Relaxed structures: amorphous In52Sn30Zn11Si7 oxide

A learned potential made each cell by melting and quenching, and DFT then relaxed it at 0 K.

A cell of the glass, with its volume free (In20O62Si3Sn11Zn4), relaxed in r2SCAN+rVV10:
100
Lattice="10.7237 0 0 0 10.7237 0 0 0 10.7237" pbc="T T T"
O 6.577 1.092 0.028
In 8.467 1.992 0.399
O 3.767 1.386 0.591
O 8.493 6.631 0.677
Sn 6.789 7.992 0.663
O 1.719 10.072 0.928
O 9.387 3.845 1.042
O 4.726 4.141 1.003
O 0.779 7.009 1.028
O 5.328 9.569 1.069
O 1.878 4.562 1.243
In 3.488 8.926 1.487
O 1.473 2.023 1.837
Sn 6.57 4.485 1.814
Sn 3.257 3.176 1.913
O 9.923 9.257 1.883
In 5.552 0.79 1.967
O 6.16 6.462 2.029
O 7.032 2.555 2.155
In 9.731 7.092 2.292
O 7.429 8.98 2.296
O 8.72 0.763 2.509
In 0.146 3.541 2.477
In 1.902 6.211 2.728
Si 8.667 9.879 2.733
O 3.611 7.316 2.786
In 0.894 9.984 2.908
O 4.125 1.916 3.169
O 0.044 5.448 3.347
O 3.425 4.745 3.366
O 2.961 9.829 3.474
Sn 5.036 6.097 3.726
O 0.537 7.988 3.722
O 6.394 4.57 3.816
O 9.279 3.351 3.926
O 8.455 6.881 3.91
O 6.276 0.618 3.99
Sn 7.813 1.968 3.993
O 1.538 3.142 4.279
O 8.811 9.576 4.346
O 0.636 0.577 4.422
In 2.689 1.178 4.502
O 5.567 7.863 4.542
In 9.083 5.198 5.024
O 2.254 6.828 5.148
Sn 7.473 8.178 5.155
In 3.725 8.587 5.199
Si 0.789 7.537 5.27
In 2.661 4.615 5.428
O 8.951 1.322 5.598
In 0.06 2.461 5.603
O 6.753 2.55 5.745
O 4.51 5.523 5.655
Sn 5.487 0.84 5.927
O 3.946 2.438 6.036
Zn 5.529 3.978 6.021
O 3.673 10.586 5.954
O 7.464 6.18 6.061
O 10.525 6.506 6.061
O 0.769 8.93 6.13
O 6.481 9.77 6.111
In 9.833 10.296 6.2
O 9.462 3.792 6.676
O 8.674 8.54 6.845
O 1.472 3.86 6.929
O 0.969 1.01 7.02
O 3.18 8.27 7.317
In 8.077 2.223 7.494
Si 6.904 6.128 7.579
In 1.959 9.916 7.63
O 5.985 7.461 7.685
O 6.21 4.685 7.837
O 6.165 1.058 7.872
In 2.627 2.383 7.859
O 8.803 0.251 8.035
In 9.95 7.279 7.964
In 7.023 9.593 8.132
Zn 0.012 3.758 8.328
O 8.219 6.2 8.579
O 3.453 5.701 8.934
Sn 4.29 7.705 8.895
O 0.236 8.912 8.892
O 4.368 2.74 8.964
O 5.058 9.662 9.037
O 2.721 0.475 9.093
O 8.941 3.142 9.221
O 10.682 5.624 9.255
Sn 4.902 0.895 9.601
O 1.398 2.917 9.565
In 5.09 4.579 9.66
Zn 9.476 10.134 9.689
O 7.9 8.993 9.958
Sn 8.848 5.042 10.176
O 5.583 6.883 10.214
In 1.853 5.748 10.251
O 2.865 7.898 10.373
O 7.017 4.323 10.602
Zn 0.967 8.577 10.63
O 10.244 0.841 10.691
Sn 1.544 1.218 10.694

A cell of the glass, with its volume free (In20O62Si2Sn12Zn4), relaxed in r2SCAN+rVV10:
100
Lattice="10.9806 0 0 0 10.9806 0 0 0 10.9806" pbc="T T T"
O 10.937 6.693 0.046
In 8.757 5.705 0.149
In 4.05 6.293 0.079
In 2.167 3.077 0.157
In 0.631 0.213 0.312
O 3.803 0.222 0.277
Sn 5.117 9.673 0.38
In 5.86 3.475 0.497
O 9.641 10.238 0.547
O 7.015 10.329 0.561
O 5.425 7.727 0.719
O 8.363 7.643 0.764
O 2.544 7.894 0.768
O 10.224 4.559 1.145
O 1.908 4.973 1.128
O 7.157 4.951 1.137
Si 0.43 5.68 1.23
O 1.132 1.935 1.56
O 8.723 1.83 1.686
O 4.506 5.201 1.867
Zn 10.34 2.791 2.033
In 8.217 9.249 2.046
O 5.717 2.409 2.228
O 1.149 10.211 2.183
O 4.413 9.853 2.372
In 6.263 6.238 2.527
Sn 2.687 8.855 2.485
O 0.525 6.306 2.747
In 2.743 5.476 3.128
In 7.362 1.666 3.253
Zn 1.787 1.526 3.422
O 3.651 7.363 3.479
O 6.72 8.033 3.537
O 9.633 8.73 3.479
O 7.583 10.626 3.467
O 2.688 3.283 3.766
O 10.697 3.555 3.807
In 4.811 3.197 3.948
O 8.527 5.843 3.948
Sn 0.002 10.023 3.953
In 5.693 10.007 3.982
O 10.788 1.016 4.053
O 6.256 4.673 4.135
Sn 10.434 5.478 4.35
O 1.633 8.825 4.256
O 5.469 1.169 4.515
O 2.763 0.487 4.802
O 8.158 2.596 4.932
In 8.331 7.817 4.939
O 3.842 5.229 5.042
O 1.335 5.465 5.092
Sn 10.156 2.436 5.459
Sn 7.63 4.529 5.561
In 4.142 7.226 5.559
O 4.542 9.485 5.628
O 10.283 7.132 5.668
Sn 2.452 3.92 5.797
Sn 2.286 9.858 5.933
O 0.216 10.016 6.044
O 9.629 4.387 6.141
O 4.157 2.877 6.163
Zn 1.131 7.111 6.169
Sn 4.484 0.916 6.276
O 8.03 9.247 6.394
O 0.977 2.758 6.494
O 7.82 6.379 6.527
O 2.574 8.079 6.784
O 6.224 0.224 7.007
O 9.827 1.388 7.187
O 5.356 7.253 7.165
O 6.454 4.268 7.28
O 2.934 0.07 7.373
In 9.534 10.264 7.38
In 6.112 9.192 7.543
O 2.848 4.613 7.715
In 9.645 6.579 7.668
O 0.659 6.115 7.891
Sn 6.666 6.131 8.254
In 4.672 3.691 8.386
O 4.621 1.621 8.486
In 0.255 2.272 8.517
Zn 6.572 1.085 8.67
Si 1.732 5.261 8.723
O 10.185 8.47 8.681
O 7.154 7.983 8.921
O 8.514 5.568 9.095
O 8.237 10.775 9.081
Sn 3.319 0.184 9.343
O 4.842 9.741 9.288
O 0.979 4.066 9.527
O 5.417 5.366 9.595
O 2.514 6.374 9.613
O 1.86 1.555 9.68
O 1.564 9.986 9.799
In 1.171 8.015 9.984
In 8.593 8.871 10.078
O 7.034 2.161 10.2
O 10.254 1.61 10.255
O 4.025 3.533 10.501
Sn 8.47 0.909 10.89

A cell of the glass, with its volume free (In20O62Si3Sn11Zn4), relaxed in r2SCAN+rVV10:
100
Lattice="10.9246 0 0 0 10.9246 0 0 0 10.9246" pbc="T T T"
O 1.748 8.113 0.075
O 2.38 10.762 0.14
In 5.744 4.176 0.321
In 0.536 9.8 0.725
O 6.597 0.13 0.765
O 7.836 4.454 0.756
Sn 1.228 4.512 0.976
O 10.383 3.569 1.104
In 3.847 6.979 1.066
In 6.818 8.773 1.128
O 8.94 1.435 1.211
In 3.267 1.311 1.299
In 9.17 5.872 1.315
O 4.751 8.798 1.547
O 5.528 5.825 1.616
Si 7.811 0.468 1.833
O 2.736 5.524 1.832
O 1.995 2.9 1.886
O 4.783 2.889 1.907
O 0.17 5.985 2.009
O 0.647 0.413 2.143
O 8.438 9.893 2.067
Zn 10.618 2.025 2.344
O 7.993 7.303 2.278
O 10.898 8.704 2.594
O 3.422 0.03 3.147
O 7.34 1.181 3.208
Zn 6.155 2.721 3.242
In 3.381 4.022 3.235
O 2.501 8.242 3.228
O 7.704 4.087 3.491
In 6.492 5.894 3.467
Sn 4.431 9.078 3.534
Sn 1.105 6.826 3.638
Sn 9.067 8.541 3.572
In 1.387 10.07 3.553
O 6.375 9.499 3.834
O 1.611 4.967 4.082
O 10.293 2.301 4.291
O 5.006 7.229 4.264
O 5.146 4.35 4.361
O 10.408 7.394 4.686
O 2.85 2.735 4.842
O 7.87 7.074 4.794
O 9.125 10.132 4.838
In 7.049 0.14 5.087
O 5.461 1.643 5.084
Sn 8.591 3.373 5.101
In 3.431 0.817 5.283
In 0.943 3.486 5.354
O 3.879 9.69 5.415
O 1.168 10.894 5.424
Sn 10.196 0.657 5.805
O 9.913 4.62 5.832
O 1.958 7.02 5.784
In 6.291 7.935 5.805
O 8.376 1.579 6.023
Sn 5.266 3.346 6.133
In 9.319 6.568 6.325
O 7.129 4.084 6.39
O 6.65 9.774 6.635
O 0.29 2.118 6.876
In 3.155 8.441 6.851
O 1.363 4.592 7.118
Si 1.476 6.194 7.112
O 3.279 1.368 7.317
O 4.082 4.382 7.365
O 4.967 7.47 7.38
O 7.874 7.3 7.592
O 0.052 6.814 7.67
O 10.294 10.74 7.713
In 1.477 0.592 8.052
O 5.657 2.355 8.053
O 2.532 6.685 8.268
O 2.234 9.589 8.283
Zn 7.243 3.717 8.352
In 6.911 9.038 8.522
In 0.15 3.529 8.562
Sn 4.506 5.968 8.704
Sn 3.663 2.792 8.787
O 7.902 0.017 9.043
O 9.099 4.058 9.03
Si 9.541 0.105 9.169
O 1.75 2.343 9.287
O 6.357 5.27 9.258
O 5.226 10.124 9.255
Zn 7.968 6.413 9.411
O 9.97 1.625 9.604
In 0.525 7.051 9.742
Sn 6.097 0.896 9.752
O 3.947 4.443 10.036
O 0.98 4.984 10.014
In 3.417 9.338 10.02
O 4.339 7.432 10.072
O 10.126 9.878 10.131
O 6.989 2.592 10.246
O 7.17 8.032 10.246
O 4.344 1.688 10.37
O 9.572 6.705 10.42
Sn 8.899 2.964 10.787

A cell of the glass, with its volume free (In20O64Si3Sn12Zn4), relaxed in r2SCAN+rVV10:
103
Lattice="10.9669 0 0 0 10.9669 0 0 0 10.9669" pbc="T T T"
O 2.157 5.288 0.14
O 5.19 8.421 0.228
O 10.576 4.263 0.423
Sn 6.384 1.116 0.453
O 7.921 7.942 0.466
O 1.883 0.14 0.581
Si 0.568 5.519 0.578
O 2.44 8.103 0.609
In 3.568 9.912 0.979
In 7.965 3.927 1.143
O 4.601 0.655 1.159
Zn 10.687 2.512 1.176
Sn 8.945 9.665 1.366
O 10.843 8.991 1.577
O 9.692 0.536 1.707
O 4.511 6.249 1.651
O 7.004 10.473 1.663
O 6.402 2.609 1.821
O 3.542 3.072 1.825
In 6.356 7.296 1.773
O 0.669 6.091 2.132
O 7.413 5.617 2.321
In 0.766 10.883 2.41
O 9.249 3.171 2.485
In 1.643 7.877 2.68
Zn 4.89 1.708 2.805
O 0.803 2.004 2.761
O 2.483 9.719 2.837
In 4.115 4.687 2.921
O 8.211 8.766 3.074
In 9.085 1.466 3.548
O 5.618 8.072 3.696
O 2.249 4.539 3.793
Sn 6.644 9.94 3.797
O 4.828 10.829 3.951
Sn 2.118 2.606 4.102
O 10.341 10.681 4.135
In 7.905 5.343 4.239
In 0.497 5.484 4.204
O 7.247 0.843 4.307
O 3.08 7.251 4.329
O 0.261 7.634 4.311
O 4.229 2.705 4.387
O 5.26 5.552 4.464
O 9.787 4.522 4.693
Si 4.655 7.108 4.681
O 2.052 0.673 4.763
In 9.45 8.747 4.798
O 8.346 6.96 5.447
O 7.453 3.732 5.468
Sn 3.745 0.015 5.59
O 9.413 1.69 5.712
O 7.53 9.508 5.665
O 0.986 2.952 5.786
In 0.214 0.492 5.959
In 5.441 3.572 5.96
In 1.44 7.948 6.066
O 1.256 5.845 6.162
O 4.931 7.374 6.279
In 7.493 0.556 6.434
Sn 9.319 3.566 6.406
O 10.792 9.384 6.378
O 2.795 9.432 6.455
O 3.517 1.53 6.95
O 3.706 4.129 6.992
In 7.107 7.273 7.03
O 5.253 10.584 6.984
O 6.238 2.093 7.383
O 9.852 5.184 7.449
Sn 2.065 2.962 7.508
O 6.339 5.201 7.535
Si 0.428 5.697 7.596
O 0.861 1.22 7.814
In 4.353 5.807 7.94
O 8.921 10.888 7.86
O 0.42 7.282 7.997
In 4.097 9.005 8.036
O 8.757 2.779 8.195
In 10.042 9.001 8.265
O 1.273 4.574 8.42
Sn 4.8 1.062 8.511
O 5.913 8.136 8.538
O 8.419 7.813 8.734
O 3.255 7.294 8.881
In 6.964 3.691 8.976
O 3.463 10.632 9.267
Sn 9.212 1.143 9.406
O 2.707 2.285 9.375
O 0.589 9.753 9.399
Sn 1.537 0.547 9.652
O 6.23 10.902 9.688
O 5.357 2.456 9.934
O 4.601 5.141 9.961
Sn 6.982 9.009 9.956
Zn 8.948 6.436 10.171
O 10.867 1.594 10.332
O 8.737 10.168 10.339
O 7.692 5.028 10.384
O 7.953 2.117 10.612
O 10.803 6.71 10.654
In 3.559 3.498 10.809
Sn 3.683 6.731 10.826
Zn 0.664 8.473 10.787

A cell of the glass, with its volume free (In20O63Si2Sn12Zn5), relaxed in r2SCAN+rVV10:
102
Lattice="10.906 0 0 0 10.906 0 0 0 10.906" pbc="T T T"
O 8.93 8.258 0.317
O 4.549 2.394 0.484
O 9.749 2.363 0.461
Sn 2.804 10.207 0.502
O 4.774 10.557 0.545
In 6.09 3.96 0.6
O 2.344 4.105 0.699
Zn 5.269 8.611 0.696
Zn 7.753 6.741 0.767
O 10.42 10.589 0.789
In 0.023 7.874 0.966
Sn 3.604 5.717 1.239
O 7.315 0.834 1.37
In 8.332 9.922 1.391
O 2.05 0.858 1.583
Sn 0.434 4.787 1.727
O 1.837 6.389 1.746
O 1.525 9.205 1.917
Sn 8.75 2.362 2.23
In 3.227 2.601 2.217
O 4.418 7.372 2.239
O 7.031 3.428 2.297
O 6.509 9.19 2.3
O 4.494 4.367 2.439
O 10.432 6.61 2.51
O 9.635 4.141 2.649
O 7.162 6.29 2.551
Sn 0.397 10.781 2.652
Zn 2.572 7.826 2.811
O 1.458 3.634 3.053
O 10.544 1.622 3.189
O 9.535 9.81 3.177
Zn 6.427 0.352 3.272
O 4.703 1.27 3.396
In 8.905 5.866 3.743
Sn 6.137 7.704 3.656
O 7.966 1.528 3.862
In 6.053 4.292 3.951
O 1.444 0.146 4.384
Sn 1.012 2.307 4.574
O 2.192 7.846 4.646
O 2.968 2.561 4.665
O 5.428 6.102 4.708
O 7.887 7.739 4.759
Si 4.352 1.764 4.918
O 6.789 10.223 4.932
O 4.687 8.567 5.006
O 7.821 4.473 5.12
Sn 8.687 9.64 5.116
In 2.967 9.787 5.136
Zn 3.737 6.642 5.293
In 8.593 2.53 5.526
O 5.402 2.872 5.473
O 9.894 5.972 5.575
In 0.575 7.156 5.733
O 10.464 8.987 5.736
O 10.617 3.167 5.76
O 4.183 0.492 5.929
O 9.45 0.545 6.119
O 2.529 5.386 6.067
In 5.857 9.255 6.692
O 1.494 1.448 6.943
In 8.201 5.979 6.862
In 0.29 10.542 6.916
O 2.132 9.631 7.046
O 7.362 1.876 7.108
O 7.906 9.677 7.267
O 6.661 7.458 7.543
Si 2.899 5.283 7.633
In 5.775 3.039 7.676
O 1.206 7.125 7.655
In 0.42 3.113 7.782
In 3.214 0.404 7.944
O 6.802 4.79 7.93
O 3.879 3.973 7.988
Sn 8.454 0.543 8.067
O 9.868 4.616 8.205
O 3.771 6.578 8.167
O 4.461 9.57 8.204
O 9.243 7.122 8.412
O 1.657 4.779 8.612
O 9.667 2.033 8.791
In 2.63 8.331 8.786
O 10.155 10.454 8.802
O 4.639 1.592 8.896
Sn 0.023 6.2 9.026
In 5.739 6.247 8.994
In 7.959 8.543 9.125
O 1.308 2.305 9.607
O 1.914 10.613 9.688
O 7.385 10.684 9.69
O 6.905 2.663 9.942
In 3.174 3.221 9.88
In 8.883 3.775 9.912
O 0.901 7.671 10.081
Sn 10.893 0.934 10.182
O 6.437 7.704 10.386
O 4.639 5.208 10.532
Sn 5.946 1.002 10.561
O 7.541 5.18 10.627
O 10.493 5.22 10.831
O 3.398 8.364 10.819

A cell of the glass, with its volume free (In20O62Si3Sn11Zn4), relaxed in r2SCAN+rVV10:
100
Lattice="10.9844 0 0 0 10.9844 0 0 0 10.9844" pbc="T T T"
In 6.863 2.88 0.103
O 4.887 10.154 0.228
O 7.581 0.828 0.303
O 1.546 2.322 0.251
In 10.642 3.349 0.297
O 5.765 4.853 0.454
O 3.242 7.657 0.466
O 8.693 3.945 0.668
Sn 6.92 9.921 0.74
O 0.47 5.561 0.95
O 6.257 7.993 1.063
O 0.061 0.196 1.24
In 2.477 5.773 1.254
Sn 3.29 9.55 1.33
O 9.27 6.816 1.411
O 3.383 3.86 1.695
Zn 10.247 9.634 1.919
O 6.249 2.844 2.069
O 8.394 9.387 2.097
In 1.236 1.571 2.22
Sn 5.203 4.586 2.413
O 10.742 3.054 2.487
O 2.793 0.179 2.579
In 7.587 7.391 2.563
O 0.691 8.398 2.573
O 5.942 10.556 2.563
In 8.386 3.951 2.66
O 3.901 6.249 2.711
In 10.748 6.533 2.881
O 6.968 5.474 2.956
O 4.031 8.798 2.992
In 6.447 1.334 3.474
Si 5.339 9.454 3.645
O 1.392 5.294 3.753
O 9.705 4.883 3.981
O 6.522 8.465 4.11
O 4.619 2.076 4.219
O 1.811 2.255 4.17
O 7.631 2.881 4.222
O 4.825 4.741 4.447
Zn 1.036 9.041 4.352
Sn 3.173 0.771 4.544
Sn 0.299 3.601 4.475
O 9.22 7.298 4.452
Sn 3.108 6.023 4.556
O 10.346 9.898 4.945
O 4.75 10.388 4.893
O 7.54 0.242 5.02
O 10.201 2.008 5.136
O 2.389 7.768 5.188
In 8.421 9.17 5.18
O 1.932 10.533 5.477
Sn 9.225 5.693 5.804
Sn 8.283 2.01 5.863
Sn 4.717 3.369 5.85
In 0.014 0.315 6.313
O 10.971 4.717 6.277
O 3.17 5 6.3
O 6.224 2.077 6.424
O 3.412 1.933 6.567
In 5.947 10.78 6.645
O 7.093 9.123 6.744
O 8.56 3.852 6.805
O 7.675 6.353 6.8
In 2.726 8.929 6.891
O 0.845 2.067 7.27
O 9.162 0.993 7.384
O 9.551 8.283 7.615
O 5.221 4.174 7.682
O 4.253 9.994 7.686
Si 2.364 2.18 7.822
O 0.899 9.55 7.755
In 10.214 3.263 8.056
Sn 3.664 5.514 8.226
O 2.731 7.289 8.23
In 7.155 5.023 8.326
Zn 5.957 2.366 8.403
In 7.552 8.008 8.365
O 6.364 0.468 8.587
O 2.647 3.596 8.558
Si 10.641 8.888 8.606
O 5.534 6.57 8.757
O 2.518 1.01 8.938
O 7.555 3.179 9.167
In 8.441 0.43 9.359
In 4.385 0.082 9.465
O 10.2 10.177 9.509
O 10.598 4.671 9.553
O 8.177 6.4 9.626
O 10.19 1.9 9.748
O 0.127 7.729 9.732
Zn 2.112 8.053 9.896
O 7.606 9.426 9.899
O 4.934 2.121 10.14
In 0.769 0.458 10.23
O 3.377 5.375 10.239
Sn 9.914 6.248 10.585
O 2.238 9.94 10.635
In 3.34 3.262 10.663
In 5.218 6.747 10.811
